Relaxed crystal structures

NaSr2IO6 (P21/c), relaxed in r2SCAN:
{"group": "P2_1/c", "cell": {"a": 5.753, "b": 5.813, "c": 9.957, "beta": 125.24}, "sites": [["Na", "2a", 0, 0, 0], ["Sr", "4e", 0.2567, 0.0376, 0.7493], ["I", "2d", 0.5, 0, 0.5], ["O", "4e", 0.2031, 0.0209, 0.2752], ["O", "4e", 0.2742, 0.6892, 0.0349], ["O", "4e", 0.3566, 0.2387, 0.0412]]}

Sr2LuTaO6 (P21/c), relaxed in r2SCAN:
{"group": "P2_1/c", "cell": {"a": 5.776, "b": 5.824, "c": 10.007, "beta": 125.11}, "sites": [["Lu", "2a", 0, 0, 0], ["Sr", "4e", 0.2566, 0.0317, 0.7499], ["Ta", "2d", 0.5, 0, 0.5], ["O", "4e", 0.1886, 0.0189, 0.2627], ["O", "4e", 0.2651, 0.7027, 0.038], ["O", "4e", 0.3396, 0.2262, 0.0403]]}

Sr2HgWO6 (P21/c), relaxed in r2SCAN:
{"group": "P2_1/c", "cell": {"a": 5.872, "b": 6.183, "c": 9.843, "beta": 127.42}, "sites": [["Hg", "2a", 0, 0, 0], ["Sr", "4e", 0.2588, 0.0594, 0.7485], ["W", "2d", 0.5, 0, 0.5], ["O", "4e", 0.164, 0.0425, 0.262], ["O", "4e", 0.2704, 0.6599, 0.042], ["O", "4e", 0.4021, 0.2378, 0.0564]]}

Sr2LuBiO6 (P21/c), relaxed in r2SCAN:
{"group": "P2_1/c", "cell": {"a": 5.859, "b": 5.949, "c": 10.174, "beta": 125.07}, "sites": [["Lu", "2a", 0, 0, 0], ["Sr", "4e", 0.2598, 0.0401, 0.7501], ["Bi", "2d", 0.5, 0, 0.5], ["O", "4e", 0.1697, 0.027, 0.2556], ["O", "4e", 0.2588, 0.7045, 0.0449], ["O", "4e", 0.3444, 0.2141, 0.0463]]}

SrLu2SnO6 (P21), relaxed in r2SCAN:
{"group": "P2_1", "cell": {"a": 5.557, "b": 5.815, "c": 8.163, "beta": 89.84}, "sites": [["Lu", "2a", 0.7487, 0, 0.7527], ["Sn", "2a", 0.7433, 0.0024, 0.2405], ["Sr", "2a", 0.2616, 0.0479, 0.4997], ["Lu", "2a", 0.2419, 0.9372, -0.0002], ["O", "2a", 0.6164, 0.0641, 0.0032], ["O", "2a", 0.8242, 0.9747, 0.4876], ["O", "2a", 0.9546, 0.6913, 0.8299], ["O", "2a", 0.5726, 0.3314, 0.7259], ["O", "2a", 0.0675, 0.208, 0.8287], ["O", "2a", 0.4162, 0.8177, 0.7216]]}

SrLu2GeO6 (P21), relaxed in r2SCAN:
{"group": "P2_1", "cell": {"a": 5.435, "b": 5.648, "c": 7.929, "beta": 89.54}, "sites": [["Lu", "2a", 0.753, 0, 0.748], ["Ge", "2a", 0.7405, 0.0044, 0.2393], ["Sr", "2a", 0.2647, 0.0448, 0.5], ["Lu", "2a", 0.2427, 0.9373, 0.0004], ["O", "2a", 0.6361, 0.049, 0.009], ["O", "2a", 0.814, 0.9863, 0.4739], ["O", "2a", 0.9718, 0.6882, 0.8204], ["O", "2a", 0.5488, 0.3286, 0.7309], ["O", "2a", 0.0719, 0.224, 0.821], ["O", "2a", 0.4236, 0.7972, 0.7246]]}

SrLu2TiO6 (P21), relaxed in r2SCAN:
{"group": "P2_1", "cell": {"a": 5.47, "b": 5.714, "c": 8.019, "beta": 89.73}, "sites": [["Lu", "2a", 0.7507, 0, 0.7541], ["Ti", "2a", 0.7374, 0.0061, 0.2428], ["Sr", "2a", 0.2608, 0.0491, 0.4996], ["Lu", "2a", 0.2388, 0.9384, 0.0004], ["O", "2a", 0.6215, 0.0607, 0.0068], ["O", "2a", 0.8158, 0.9853, 0.4803], ["O", "2a", 0.9607, 0.6905, 0.8255], ["O", "2a", 0.5546, 0.3324, 0.7273], ["O", "2a", 0.0687, 0.218, 0.8249], ["O", "2a", 0.4171, 0.8073, 0.7213]]}

SrPbLu2O6 (P21), relaxed in r2SCAN:
{"group": "P2_1", "cell": {"a": 5.628, "b": 5.898, "c": 8.321, "beta": 89.79}, "sites": [["Lu", "2a", 0.7421, 0, 0.7572], ["Pb", "2a", 0.7453, 0.0015, 0.242], ["Sr", "2a", 0.2558, 0.0481, 0.5003], ["Lu", "2a", 0.2389, 0.937, -0.0025], ["O", "2a", 0.6026, 0.0754, -0.0003], ["O", "2a", 0.8267, 0.9682, 0.4988], ["O", "2a", 0.942, 0.6956, 0.8353], ["O", "2a", 0.5843, 0.3335, 0.7211], ["O", "2a", 0.055, 0.2022, 0.8354], ["O", "2a", 0.4037, 0.8364, 0.7258]]}

TlSr2TaO6 (P21/c), relaxed in r2SCAN:
{"group": "P2_1/c", "cell": {"a": 5.787, "b": 5.888, "c": 10.042, "beta": 125.12}, "sites": [["Tl", "2a", 0, 0, 0], ["Sr", "4e", 0.2584, 0.0415, 0.749], ["Ta", "2d", 0.5, 0, 0.5], ["O", "4e", 0.1817, 0.0273, 0.2662], ["O", "4e", 0.2655, 0.6931, 0.0413], ["O", "4e", 0.358, 0.2256, 0.0478]]}
